Relaxed structures: Fm-3m Ag(111) on P-3m1 ZrS2(0001)

7 cells of Ag(111) on 4 of ZrS2(0001), with [3-1-2] along [11-20]; the film is strained by −3.7% and −3.7% in the plane and +3.1% along its normal. The learned potential PET-MAD placed the film on the substrate, for up to three pairs of terminations. DFT then relaxed up to 6 Å on each side of the interface, with the rest of the substrate held and the rest of the film rigid, and the same atoms of each slab alone.

The strained slab of Fm-3m Ag(111) alone (Ag35), relaxed in r2SCAN+rVV10:
35
Lattice="7.3558 0 0 -3.6779 6.3703 0 0 0 23.04" pbc="T T F"
Ag 1.644 0.811 6.658
Ag 4.271 1.721 6.658
Ag -0.457 2.631 6.658
Ag 2.17 3.541 6.658
Ag -2.559 4.451 6.658
Ag 0.068 5.362 6.658
Ag 2.695 6.271 6.658
Ag 4.797 0.206 9.103
Ag 0.068 1.116 9.103
Ag 2.695 2.026 9.103
Ag 5.322 2.936 9.103
Ag 0.594 3.846 9.103
Ag 3.221 4.756 9.103
Ag -1.508 5.666 9.103
Ag 3.219 0.511 11.52
Ag 5.846 1.421 11.52
Ag 1.117 2.331 11.52
Ag 3.744 3.241 11.52
Ag -0.984 4.151 11.52
Ag 1.642 5.061 11.52
Ag -3.086 5.971 11.52
Ag 1.648 0.814 13.937
Ag 4.275 1.724 13.937
Ag -0.454 2.634 13.937
Ag 2.173 3.544 13.937
Ag -2.556 4.455 13.937
Ag 0.071 5.364 13.937
Ag 2.699 6.274 13.937
Ag 4.8 0.208 16.382
Ag 0.071 1.118 16.382
Ag 2.698 2.028 16.382
Ag 5.325 2.938 16.382
Ag 0.597 3.848 16.382
Ag 3.224 4.758 16.382
Ag -1.505 5.668 16.382
